Relaxed structures: P63/mmc ZrNi3(10-11) on Pmc21 ScAlN2(010) [wurtzite (10-10)]

2 cells of ZrNi3(10-11) on 4 of ScAlN2(010), with [11-2-3] along [100]; the film is strained by +4.2% and −3.8% in the plane and +0.2% along its normal. The learned potential PET-MAD placed the film on the substrate, for up to three pairs of terminations. DFT then relaxed up to 6 Å on each side of the interface, with the rest of the substrate held and the rest of the film rigid, and the same atoms of each slab alone.

The interface (32 Al, 64 N, 48 Ni, 32 Sc and 16 Zr atoms), relaxed in r2SCAN+rVV10:
192
Lattice="-6.6435 0 0 -3.3217 -9.8678 0 0 0 48" pbc="T T F"
Sc -6.649 -4.965 6.629
Sc -3.327 -4.965 6.629
Sc -6.649 -0.031 6.629
Sc -3.327 -0.031 6.629
N -6.65 -7.006 6.654
N -3.328 -7.006 6.654
N -6.65 -2.072 6.654
N -3.328 -2.072 6.654
Al -8.311 -7.435 7.491
Al -4.989 -7.435 7.491
Al -4.989 -2.501 7.491
Al -1.668 -2.501 7.491
N -8.311 -9.357 7.636
N -4.989 -9.357 7.636
N -4.989 -4.423 7.636
N -1.667 -4.423 7.636
N -8.31 -6.898 9.305
N -4.988 -6.898 9.305
N -4.988 -1.964 9.305
N -1.666 -1.964 9.305
Al -8.309 -5.023 9.425
Al -4.988 -5.023 9.425
Al -4.988 -0.09 9.425
Al -1.666 -0.09 9.425
N -6.648 -9.559 10.33
N -3.326 -9.559 10.33
N -6.648 -4.625 10.33
N -3.326 -4.625 10.33
Sc -6.647 -7.395 10.377
Sc -3.325 -7.395 10.377
Sc -6.647 -2.461 10.377
Sc -3.325 -2.461 10.377
Sc -6.644 -9.865 12.447
Sc -3.322 -9.865 12.447
Sc -6.644 -4.931 12.447
Sc -3.322 -4.931 12.447
N -6.644 -7.093 12.495
N -3.322 -7.093 12.495
N -6.644 -2.159 12.495
N -3.322 -2.159 12.495
Al -8.304 -7.493 13.422
Al -4.983 -7.493 13.422
Al -4.983 -2.559 13.422
Al -1.661 -2.559 13.422
N -8.304 -9.371 13.541
N -4.983 -9.371 13.541
N -4.983 -4.437 13.541
N -1.661 -4.437 13.541
N -8.304 -6.904 15.193
N -4.983 -6.904 15.193
N -4.983 -1.97 15.193
N -1.661 -1.97 15.193
Al -8.304 -5.026 15.312
Al -4.983 -5.026 15.312
Al -4.983 -0.092 15.312
Al -1.661 -0.092 15.312
N -6.644 -9.56 16.239
N -3.322 -9.56 16.239
N -6.644 -4.626 16.239
N -3.322 -4.626 16.239
Sc -6.644 -7.398 16.287
Sc -3.322 -7.398 16.287
Sc -6.644 -2.464 16.287
Sc -3.322 -2.464 16.287
Sc -6.644 -9.865 18.362
Sc -3.322 -9.865 18.362
N -6.644 -7.093 18.41
N -3.322 -7.093 18.41
Sc -6.644 -4.931 18.362
Sc -3.322 -4.931 18.362
N -6.644 -2.159 18.41
N -3.322 -2.159 18.41
Al -8.304 -7.493 19.337
Al -4.983 -7.493 19.337
Al -4.983 -2.559 19.337
Al -1.661 -2.559 19.337
N -8.304 -9.371 19.456
N -4.983 -9.371 19.456
N -4.983 -4.437 19.456
N -1.661 -4.437 19.456
N -8.304 -6.904 21.109
N -4.983 -6.904 21.109
N -4.983 -1.97 21.109
N -1.661 -1.97 21.109
Al -8.304 -5.026 21.227
Al -4.983 -5.026 21.227
Al -4.983 -0.092 21.227
Al -1.661 -0.092 21.227
N -6.644 -9.56 22.155
N -3.322 -9.56 22.155
Sc -6.644 -7.398 22.203
Sc -3.322 -7.398 22.203
N -6.644 -4.626 22.155
N -3.322 -4.626 22.155
Sc -6.644 -2.464 22.203
Sc -3.322 -2.464 22.203
Sc -6.648 -9.854 24.271
N -6.625 -7.087 24.331
N -3.292 -7.082 24.289
Sc -6.613 -4.925 24.29
Sc -3.28 -4.931 24.263
N -6.637 -2.17 24.32
N -3.309 -2.147 24.305
Sc -6.645 -0.013 24.266
Al -4.927 -7.484 25.227
Al -1.67 -2.555 25.248
Al -4.958 -2.548 25.241
N -4.982 -9.362 25.347
Al -8.31 -7.499 25.25
N -8.316 -9.382 25.358
N -4.926 -4.429 25.355
N -1.635 -4.437 25.392
N -8.333 -6.941 27.019
N -4.821 -6.91 26.984
N -4.998 -1.966 27.009
N -1.702 -1.942 27.003
Al -4.819 -5.037 27.114
Al -5.063 -0.08 27.143
Al -1.689 -0.064 27.115
Al -8.273 -5.084 27.152
Sc -6.557 -7.341 27.986
N -6.522 -4.787 28.012
Sc -6.669 -2.622 28.01
N -6.727 -9.56 28.1
N -3.376 -9.56 28.083
N -3.217 -4.538 28.177
Sc -3.35 -2.231 28.177
Sc -3.286 -7.366 28.319
Zr -5.945 -5.166 30.11
Zr -0.7 -0.173 30.08
Zr -7.199 -9.252 30.302
Zr -2.515 -4.4 30.252
Ni -5.076 -7.688 30.4
Ni -6.847 -2.732 30.473
Ni -8.043 -6.71 30.647
Ni -2.91 -1.804 30.744
Ni -4.692 -3.428 31.527
Ni -5.404 -1.101 31.483
Ni -2.974 -8.363 31.575
Ni -3.842 -6.051 31.559
Ni -5.406 -9.288 32.231
Ni -7.122 -4.346 32.238
Ni -6.208 -6.967 32.285
Ni -1.197 -1.985 32.361
Ni -7.636 -8.896 33.183
Zr -8.556 -6.446 33.242
Ni -2.69 -3.956 33.183
Zr -3.573 -1.51 33.26
Ni -4.316 -7.566 33.649
Zr -5.095 -5.061 33.713
Ni -5.961 -2.637 33.664
Zr -0.076 -0.124 33.714
Ni -5.781 -9.478 34.726
Ni -6.574 -7.185 34.71
Ni -7.461 -4.547 34.726
Ni -1.588 -2.252 34.73
Ni -8.877 -8.14 35.304
Ni -3.1 -5.509 35.341
Ni -3.894 -3.206 35.304
Ni -4.761 -0.575 35.341
Zr -4.594 -7.631 36.315
Zr -6.255 -2.697 36.315
Ni -5.353 -5.132 36.394
Ni -0.37 -0.198 36.394
Ni -7.034 -8.718 36.724
Ni -2.052 -3.784 36.724
Zr -7.772 -6.212 36.852
Zr -2.789 -1.278 36.852
Ni -9.276 -8.323 37.813
Ni -4.293 -3.389 37.813
Ni -3.5 -5.707 37.862
Ni -5.161 -0.773 37.862
Ni -4.873 -9.282 38.414
Ni -6.534 -4.348 38.414
Ni -5.761 -6.629 38.452
Ni -0.778 -1.695 38.452
Zr -7.242 -8.758 39.346
Zr -2.259 -3.825 39.346
Ni -8.031 -6.277 39.466
Ni -3.048 -1.343 39.466
Ni -9.702 -9.855 39.98
Zr -3.804 -7.368 40.025
Ni -4.719 -4.921 39.98
Zr -5.465 -2.434 40.025
Ni -5.339 -9.442 40.863
Ni -6.206 -6.821 40.892
Ni -7 -4.508 40.863
Ni -1.223 -1.887 40.892
Ni -2.635 -5.407 41.341
Ni -4.295 -0.473 41.341
Ni -8.343 -7.944 41.388
Ni -3.361 -3.01 41.388

The strained slab of P63/mmc ZrNi3(10-11) alone (48 Ni and 16 Zr atoms), relaxed in r2SCAN+rVV10:
64
Lattice="-6.6435 0 0 -3.3217 -9.8678 0 0 0 25.6" pbc="T T F"
Zr -5.869 -5.322 7.177
Zr -0.886 -0.389 7.177
Ni -4.923 -7.765 7.316
Ni -6.583 -2.831 7.316
Zr -7.299 -8.792 7.647
Zr -2.316 -3.858 7.647
Ni -8.231 -6.367 7.762
Ni -3.248 -1.433 7.762
Ni -3.841 -5.961 8.549
Ni -5.502 -1.027 8.55
Ni -3.013 -8.315 8.61
Ni -4.674 -3.381 8.61
Ni -5.353 -9.286 9.242
Ni -6.153 -6.942 9.22
Ni -7.014 -4.352 9.242
Ni -1.17 -2.008 9.22
Ni -7.587 -8.868 10.249
Ni -2.604 -3.934 10.249
Zr -8.517 -6.441 10.263
Zr -3.534 -1.507 10.263
Ni -4.295 -7.536 10.662
Ni -5.956 -2.602 10.662
Zr -5.03 -5.031 10.761
Zr -0.047 -0.097 10.761
Ni -5.739 -9.453 11.748
Ni -6.524 -7.146 11.718
Ni -7.4 -4.519 11.748
Ni -1.541 -2.212 11.718
Ni -8.838 -8.111 12.325
Ni -3.856 -3.177 12.325
Ni -3.061 -5.481 12.362
Ni -4.722 -0.547 12.362
Zr -4.556 -7.602 13.335
Zr -6.217 -2.668 13.335
Ni -5.314 -5.104 13.414
Ni -0.331 -0.17 13.414
Ni -6.996 -8.69 13.745
Ni -2.013 -3.756 13.745
Zr -7.733 -6.184 13.872
Zr -2.751 -1.25 13.872
Ni -9.237 -8.294 14.833
Ni -4.255 -3.361 14.833
Ni -3.461 -5.679 14.883
Ni -5.122 -0.745 14.883
Ni -4.834 -9.253 15.435
Ni -6.495 -4.319 15.435
Ni -5.722 -6.601 15.472
Ni -0.74 -1.667 15.472
Zr -7.203 -8.73 16.367
Zr -2.221 -3.796 16.367
Ni -7.992 -6.249 16.487
Ni -3.01 -1.315 16.487
Ni -9.663 -9.827 17
Zr -3.765 -7.34 17.046
Ni -4.681 -4.893 17
Zr -5.426 -2.406 17.046
Ni -5.3 -9.414 17.883
Ni -6.167 -6.793 17.912
Ni -6.961 -4.48 17.883
Ni -1.185 -1.859 17.912
Ni -8.305 -7.915 18.408
Ni -2.596 -5.378 18.361
Ni -3.322 -2.981 18.408
Ni -4.257 -0.445 18.361

The interface (32 Al, 64 N, 48 Ni, 32 Sc and 16 Zr atoms), relaxed in r2SCAN+rVV10:
192
Lattice="-6.6435 0 0 -3.3217 -9.8678 0 0 0 48" pbc="T T F"
N -6.65 -7.006 6.625
N -3.328 -7.006 6.625
Sc -6.649 -4.965 6.6
Sc -3.327 -4.965 6.6
N -6.65 -2.072 6.625
N -3.328 -2.072 6.625
Sc -6.649 -0.031 6.6
Sc -3.327 -0.031 6.6
Al -8.311 -7.435 7.462
Al -4.989 -7.435 7.462
Al -4.989 -2.501 7.462
Al -1.668 -2.501 7.462
N -8.311 -9.357 7.607
N -4.989 -9.357 7.607
N -4.989 -4.423 7.607
N -1.667 -4.423 7.607
N -8.31 -6.898 9.276
N -4.988 -6.898 9.276
N -4.988 -1.964 9.276
N -1.666 -1.964 9.276
Al -8.309 -5.023 9.396
Al -4.988 -5.023 9.396
Al -4.988 -0.09 9.396
Al -1.666 -0.09 9.396
N -6.648 -9.559 10.302
N -3.326 -9.559 10.302
Sc -6.647 -7.395 10.349
Sc -3.325 -7.395 10.349
N -6.648 -4.625 10.302
N -3.326 -4.625 10.302
Sc -6.647 -2.461 10.349
Sc -3.325 -2.461 10.349
Sc -6.644 -9.865 12.418
Sc -3.322 -9.865 12.418
Sc -6.644 -4.931 12.418
Sc -3.322 -4.931 12.418
N -6.644 -7.093 12.466
N -3.322 -7.093 12.466
N -6.644 -2.159 12.466
N -3.322 -2.159 12.466
Al -8.304 -7.493 13.393
Al -4.983 -7.493 13.393
Al -4.983 -2.559 13.393
Al -1.661 -2.559 13.393
N -8.304 -9.371 13.512
N -4.983 -9.371 13.512
N -4.983 -4.437 13.512
N -1.661 -4.437 13.512
N -8.304 -6.904 15.164
N -4.983 -6.904 15.164
N -4.983 -1.97 15.164
N -1.661 -1.97 15.164
Al -8.304 -5.026 15.283
Al -4.983 -5.026 15.283
Al -4.983 -0.092 15.283
Al -1.661 -0.092 15.283
N -6.644 -9.56 16.21
N -3.322 -9.56 16.21
N -6.644 -4.626 16.21
N -3.322 -4.626 16.21
Sc -6.644 -7.398 16.258
Sc -3.322 -7.398 16.258
Sc -6.644 -2.464 16.258
Sc -3.322 -2.464 16.258
Sc -6.644 -9.865 18.333
Sc -3.322 -9.865 18.333
Sc -6.644 -4.931 18.333
Sc -3.322 -4.931 18.333
N -6.644 -7.093 18.381
N -3.322 -7.093 18.381
N -6.644 -2.159 18.381
N -3.322 -2.159 18.381
Al -8.304 -7.493 19.308
Al -4.983 -7.493 19.308
Al -4.983 -2.559 19.308
Al -1.661 -2.559 19.308
N -8.304 -9.371 19.427
N -4.983 -9.371 19.427
N -4.983 -4.437 19.427
N -1.661 -4.437 19.427
N -8.304 -6.904 21.08
N -4.983 -6.904 21.08
N -4.983 -1.97 21.08
N -1.661 -1.97 21.08
Al -8.304 -5.026 21.198
Al -4.983 -5.026 21.198
Al -4.983 -0.092 21.198
Al -1.661 -0.092 21.198
N -6.644 -9.56 22.126
N -3.322 -9.56 22.126
N -6.644 -4.626 22.126
N -3.322 -4.626 22.126
Sc -6.644 -7.398 22.174
Sc -3.322 -7.398 22.174
Sc -6.644 -2.464 22.174
Sc -3.322 -2.464 22.174
Sc -6.648 -4.936 24.246
Sc -3.331 -4.928 24.236
Sc -6.62 -0.002 24.23
Sc -6.604 -9.854 24.255
N -6.622 -7.092 24.296
N -3.312 -7.077 24.277
N -6.635 -2.161 24.268
N -3.313 -2.148 24.294
Al -8.303 -7.482 25.195
Al -4.952 -7.481 25.231
Al -4.989 -2.571 25.192
Al -1.636 -2.55 25.207
N -8.285 -9.36 25.308
N -4.987 -4.452 25.345
N -1.678 -4.428 25.324
N -4.926 -9.362 25.356
N -5.022 -1.966 26.94
N -8.33 -6.893 26.957
N -4.949 -6.91 27.019
N -1.576 -1.953 26.97
Al -5.022 -5.022 27.135
Al -1.708 -5.011 27.091
Al -4.955 -0.094 27.062
Al -1.54 -0.078 27.141
N -6.587 -9.611 27.916
Sc -6.657 -7.46 28.023
N -6.698 -4.556 27.95
Sc -3.329 -2.342 27.984
Sc -3.279 -7.307 28.148
N -3.381 -4.624 28.105
N -9.809 -9.533 28.163
Sc -6.626 -2.427 28.154
Ni -7.414 -4.776 29.663
Ni -3.086 -0.06 29.782
Ni -2.096 -2.274 30.123
Zr -8.965 -9.606 30.223
Ni -7.406 -7.031 30.267
Zr -3.491 -4.598 30.281
Ni -4.371 -2.1 30.785
Ni -2.93 -7.115 30.887
Ni -5.79 -5.583 31.228
Zr -5.269 -8.117 31.298
Ni -1.046 -0.649 31.347
Zr -6.713 -3.13 31.354
Ni -8.282 -5.361 32.055
Ni -3.386 -0.414 32.192
Ni -2.543 -2.797 32.341
Ni -7.633 -7.814 32.389
Ni -3.238 -8.696 32.826
Ni -3.97 -6.284 32.83
Ni -4.786 -3.742 32.809
Ni -5.625 -1.326 32.796
Zr -6.348 -5.816 33.79
Ni -5.437 -8.239 33.925
Ni -7.055 -3.305 33.931
Zr -1.386 -0.88 33.856
Ni -8.79 -6.912 34.279
Ni -3.808 -1.991 34.27
Zr -7.876 -9.372 34.398
Zr -2.855 -4.428 34.361
Ni -4.366 -6.529 35.343
Ni -6.027 -1.595 35.343
Ni -3.571 -8.831 35.379
Ni -5.232 -3.897 35.379
Ni -6.68 -7.487 35.941
Ni -1.698 -2.553 35.941
Ni -5.886 -9.79 35.978
Ni -7.547 -4.856 35.978
Zr -2.384 -6.974 36.933
Zr -4.045 -2.04 36.933
Ni -8.121 -9.411 37.03
Ni -3.139 -4.478 37.03
Ni -4.827 -8.054 37.424
Ni -6.488 -3.12 37.424
Zr -5.578 -5.557 37.456
Zr -0.595 -0.623 37.456
Ni -7.064 -7.676 38.457
Ni -7.926 -5.058 38.492
Ni -2.081 -2.742 38.457
Ni -2.944 -0.124 38.492
Ni -9.419 -8.599 39.002
Ni -3.607 -6.066 39.032
Ni -4.436 -3.665 39.002
Ni -5.268 -1.132 39.032
Zr -5.131 -8.14 40.127
Ni -5.836 -5.613 40.053
Zr -6.792 -3.206 40.127
Ni -0.854 -0.679 40.053
Ni -7.591 -9.233 40.394
Ni -2.608 -4.299 40.394
Zr -8.21 -6.691 40.569
Zr -3.228 -1.757 40.569
Ni -3.055 -8.745 41.415
Ni -3.925 -6.176 41.425
Ni -4.716 -3.811 41.415
Ni -5.585 -1.242 41.425

The strained slab of P63/mmc ZrNi3(10-11) alone (48 Ni and 16 Zr atoms), relaxed in r2SCAN+rVV10:
64
Lattice="-6.6435 0 0 -3.3217 -9.8678 0 0 0 25.6" pbc="T T F"
Ni -7.196 -7.497 7.061
Ni -7.97 -5.188 7.053
Ni -2.213 -2.563 7.061
Ni -2.987 -0.254 7.053
Zr -8.686 -9.588 7.835
Zr -3.704 -4.654 7.835
Ni -2.687 -7.05 8.05
Ni -4.348 -2.116 8.05
Zr -5.114 -8.159 8.345
Zr -6.775 -3.225 8.345
Ni -6.022 -5.732 8.399
Ni -1.039 -0.798 8.399
Ni -7.469 -7.681 9.447
Ni -8.302 -5.303 9.414
Ni -2.486 -2.747 9.447
Ni -3.32 -0.369 9.414
Ni -3.174 -8.625 9.989
Ni -3.975 -6.294 9.963
Ni -4.835 -3.691 9.989
Ni -5.636 -1.36 9.963
Ni -5.408 -8.224 11.028
Zr -6.312 -5.781 10.995
Ni -7.069 -3.29 11.028
Zr -1.329 -0.847 10.995
Ni -8.754 -6.878 11.408
Ni -3.771 -1.944 11.408
Zr -7.846 -9.317 11.522
Zr -2.863 -4.383 11.522
Ni -3.55 -8.799 12.519
Ni -4.344 -6.497 12.483
Ni -5.211 -3.865 12.519
Ni -6.005 -1.563 12.483
Ni -5.865 -9.758 13.118
Ni -6.659 -7.455 13.081
Ni -7.525 -4.824 13.118
Ni -1.676 -2.521 13.081
Zr -2.362 -6.942 14.073
Zr -4.023 -2.009 14.073
Ni -8.1 -9.38 14.171
Ni -3.117 -4.446 14.171
Ni -4.806 -8.022 14.564
Zr -5.557 -5.525 14.596
Ni -6.467 -3.088 14.564
Zr -0.574 -0.591 14.596
Ni -7.042 -7.644 15.597
Ni -7.905 -5.026 15.632
Ni -2.06 -2.71 15.597
Ni -2.922 -0.092 15.632
Ni -9.398 -8.568 16.143
Ni -4.415 -3.634 16.143
Ni -3.586 -6.034 16.172
Ni -5.247 -1.1 16.172
Ni -5.815 -5.581 17.193
Ni -0.833 -0.647 17.193
Zr -5.11 -8.108 17.267
Zr -6.771 -3.174 17.267
Ni -7.57 -9.201 17.534
Ni -2.587 -4.268 17.534
Zr -8.189 -6.66 17.709
Zr -3.206 -1.726 17.709
Ni -3.034 -8.713 18.556
Ni -3.903 -6.144 18.565
Ni -4.695 -3.779 18.556
Ni -5.564 -1.21 18.565

The interface (32 Al, 64 N, 48 Ni, 32 Sc and 16 Zr atoms), relaxed in r2SCAN+rVV10:
192
Lattice="-6.6435 0 0 -3.3217 -9.8678 0 0 0 48" pbc="T T F"
Sc -6.649 -4.965 6.837
Sc -3.327 -4.965 6.837
Sc -6.649 -0.031 6.837
Sc -3.327 -0.031 6.837
N -6.65 -7.006 6.862
N -3.328 -7.006 6.862
N -6.65 -2.072 6.862
N -3.328 -2.072 6.862
Al -8.311 -7.435 7.699
Al -4.989 -7.435 7.699
Al -4.989 -2.501 7.699
Al -1.668 -2.501 7.699
N -8.311 -9.357 7.844
N -4.989 -9.357 7.844
N -4.989 -4.423 7.844
N -1.667 -4.423 7.844
N -8.31 -6.898 9.514
N -4.988 -6.898 9.514
N -4.988 -1.964 9.514
N -1.666 -1.964 9.514
Al -8.309 -5.023 9.634
Al -4.988 -5.023 9.634
Al -4.988 -0.09 9.634
Al -1.666 -0.09 9.634
N -6.648 -9.559 10.539
N -3.326 -9.559 10.539
N -6.648 -4.625 10.539
N -3.326 -4.625 10.539
Sc -6.647 -7.395 10.586
Sc -3.325 -7.395 10.586
Sc -6.647 -2.461 10.586
Sc -3.325 -2.461 10.586
Sc -6.644 -9.865 12.655
Sc -3.322 -9.865 12.655
N -6.644 -7.093 12.703
N -3.322 -7.093 12.703
Sc -6.644 -4.931 12.655
Sc -3.322 -4.931 12.655
N -6.644 -2.159 12.703
N -3.322 -2.159 12.703
Al -8.304 -7.493 13.63
Al -4.983 -7.493 13.63
Al -4.983 -2.559 13.63
Al -1.661 -2.559 13.63
N -8.304 -9.371 13.749
N -4.983 -9.371 13.749
N -4.983 -4.437 13.749
N -1.661 -4.437 13.749
N -8.304 -6.904 15.401
N -4.983 -6.904 15.401
N -4.983 -1.97 15.401
N -1.661 -1.97 15.401
Al -8.304 -5.026 15.52
Al -4.983 -5.026 15.52
Al -4.983 -0.092 15.52
Al -1.661 -0.092 15.52
N -6.644 -9.56 16.447
N -3.322 -9.56 16.447
N -6.644 -4.626 16.447
N -3.322 -4.626 16.447
Sc -6.644 -7.398 16.495
Sc -3.322 -7.398 16.495
Sc -6.644 -2.464 16.495
Sc -3.322 -2.464 16.495
Sc -6.644 -9.865 18.571
Sc -3.322 -9.865 18.571
N -6.644 -7.093 18.618
N -3.322 -7.093 18.618
Sc -6.644 -4.931 18.571
Sc -3.322 -4.931 18.571
N -6.644 -2.159 18.618
N -3.322 -2.159 18.618
Al -8.304 -7.493 19.546
Al -4.983 -7.493 19.546
Al -4.983 -2.559 19.546
Al -1.661 -2.559 19.546
N -8.304 -9.371 19.665
N -4.983 -9.371 19.665
N -4.983 -4.437 19.665
N -1.661 -4.437 19.665
N -8.304 -6.904 21.317
N -4.983 -6.904 21.317
N -4.983 -1.97 21.317
N -1.661 -1.97 21.317
Al -8.304 -5.026 21.436
Al -4.983 -5.026 21.436
Al -4.983 -0.092 21.436
Al -1.661 -0.092 21.436
N -6.644 -9.56 22.363
N -3.322 -9.56 22.363
Sc -6.644 -7.398 22.411
Sc -3.322 -7.398 22.411
N -6.644 -4.626 22.363
N -3.322 -4.626 22.363
Sc -6.644 -2.464 22.411
Sc -3.322 -2.464 22.411
N -6.63 -7.056 24.523
N -3.306 -7.072 24.521
Sc -6.654 -4.913 24.506
Sc -3.327 -4.929 24.488
N -6.646 -2.179 24.527
N -3.326 -2.17 24.507
Sc -6.624 -0.004 24.468
Sc -3.315 -0.006 24.457
Al -4.967 -7.472 25.434
Al -4.97 -2.573 25.445
Al -1.681 -2.579 25.438
N -4.975 -9.354 25.511
N -8.28 -9.341 25.537
Al -8.287 -7.458 25.452
N -1.689 -4.456 25.631
N -4.979 -4.449 25.611
N -8.27 -6.888 27.24
N -4.938 -6.914 27.219
N -1.693 -1.965 27.175
N -4.956 -1.949 27.184
Al -4.958 -0.078 27.293
Al -1.641 -0.087 27.261
Al -4.982 -5.036 27.393
Al -1.71 -5.01 27.44
N -3.3 -9.501 28.075
N -6.603 -9.61 28.218
Sc -6.664 -2.451 28.237
Sc -6.589 -7.441 28.318
Sc -3.254 -7.413 28.321
N -6.661 -4.59 28.254
Sc -3.323 -2.176 28.398
N -3.405 -4.648 28.528
Ni -3.69 -9.659 29.86
Ni -4.788 -3.678 29.911
Ni -4.391 -6.022 29.963
Ni -6.028 -9.799 30.087
Ni -6.889 -4.817 30.122
Ni -5.59 -1.488 30.308
Ni -1.404 -1.976 30.602
Ni -6.525 -6.983 30.757
Zr -2.683 -4.353 30.995
Zr -8.007 -9.239 31.391
Ni -8.798 -6.833 31.405
Ni -3.631 -1.964 31.446
Zr -4.492 -7.989 31.85
Ni -5.172 -5.416 32.028
Zr -6.154 -3.101 32.064
Ni -0.308 -0.554 32.102
Ni -7.577 -5.213 32.767
Ni -2.634 -0.216 32.809
Ni -6.836 -7.503 33.036
Ni -1.835 -2.526 32.985
Ni -3.223 -6.064 33.465
Ni -4.066 -3.53 33.496
Ni -4.891 -1.168 33.501
Ni -9.147 -8.398 33.552
Zr -5.604 -5.588 34.528
Ni -4.707 -8.017 34.574
Ni -6.331 -3.08 34.643
Zr -0.646 -0.642 34.576
Ni -8.049 -6.676 34.98
Ni -3.065 -1.762 34.97
Zr -7.123 -9.125 35.054
Zr -2.141 -4.191 35.054
Ni -3.635 -6.313 36.028
Ni -5.296 -1.379 36.028
Ni -9.484 -8.615 36.064
Ni -4.501 -3.682 36.064
Ni -5.932 -7.274 36.63
Ni -0.949 -2.34 36.63
Ni -5.147 -9.57 36.662
Ni -6.808 -4.636 36.662
Zr -8.303 -6.762 37.622
Zr -3.321 -1.828 37.622
Ni -7.386 -9.193 37.711
Ni -2.403 -4.26 37.711
Ni -4.087 -7.842 38.129
Zr -4.82 -5.335 38.127
Ni -5.748 -2.908 38.129
Zr -6.481 -0.401 38.127
Ni -6.319 -7.449 39.134
Ni -1.337 -2.515 39.134
Ni -5.525 -9.774 39.163
Ni -7.186 -4.84 39.163
Ni -8.68 -8.389 39.769
Ni -2.862 -5.849 39.825
Ni -3.697 -3.455 39.769
Ni -4.522 -0.915 39.825
Ni -5.108 -5.43 40.629
Ni -6.769 -0.496 40.629
Zr -4.371 -7.944 40.756
Zr -6.032 -3.01 40.756
Ni -6.795 -8.963 41.039
Ni -1.812 -4.029 41.039
Zr -7.44 -6.44 41.192
Zr -2.457 -1.506 41.192

The strained slab of P63/mmc ZrNi3(10-11) alone (48 Ni and 16 Zr atoms), relaxed in r2SCAN+rVV10:
64
Lattice="-6.6435 0 0 -3.3217 -9.8678 0 0 0 25.6" pbc="T T F"
Ni -3.364 -8.813 7.185
Ni -4.126 -6.355 7.223
Ni -5.026 -3.879 7.184
Ni -5.787 -1.421 7.223
Ni -6.401 -7.265 7.744
Ni -7.175 -4.987 7.707
Ni -1.418 -2.331 7.744
Ni -2.192 -0.053 7.707
Zr -7.917 -9.348 8.566
Ni -8.678 -6.863 8.581
Zr -2.934 -4.414 8.566
Ni -3.695 -1.929 8.581
Ni -5.309 -5.497 9.115
Ni -0.327 -0.563 9.115
Zr -4.47 -7.964 9.225
Zr -6.131 -3.03 9.225
Ni -7.604 -5.162 10.116
Ni -2.622 -0.228 10.116
Ni -6.839 -7.44 10.165
Ni -1.857 -2.506 10.165
Ni -3.224 -6.089 10.713
Ni -4.885 -1.155 10.713
Ni -9.084 -8.415 10.763
Ni -4.102 -3.482 10.763
Zr -5.588 -5.576 11.721
Zr -0.605 -0.642 11.721
Ni -4.677 -8.012 11.85
Ni -6.338 -3.078 11.85
Ni -8.021 -6.665 12.19
Ni -3.038 -1.732 12.19
Zr -7.109 -9.104 12.268
Zr -2.127 -4.17 12.268
Ni -3.621 -6.293 13.242
Ni -5.282 -1.359 13.242
Ni -9.47 -8.595 13.278
Ni -4.487 -3.661 13.278
Ni -5.917 -7.253 13.845
Ni -0.935 -2.319 13.845
Ni -5.133 -9.55 13.877
Ni -6.794 -4.616 13.877
Zr -8.289 -6.742 14.836
Zr -3.306 -1.808 14.836
Ni -7.371 -9.173 14.925
Ni -2.389 -4.239 14.925
Ni -4.073 -7.822 15.343
Zr -4.806 -5.315 15.341
Ni -5.734 -2.888 15.343
Zr -6.467 -0.381 15.341
Ni -6.305 -7.428 16.348
Ni -1.323 -2.494 16.348
Ni -5.511 -9.754 16.377
Ni -7.172 -4.82 16.377
Ni -8.666 -8.368 16.983
Ni -2.847 -5.829 17.039
Ni -3.683 -3.435 16.983
Ni -4.508 -0.895 17.039
Ni -5.094 -5.409 17.843
Ni -6.755 -0.475 17.843
Zr -4.357 -7.923 17.97
Zr -6.018 -2.989 17.97
Ni -6.781 -8.943 18.253
Ni -1.798 -4.009 18.253
Zr -7.425 -6.419 18.406
Zr -2.443 -1.485 18.406
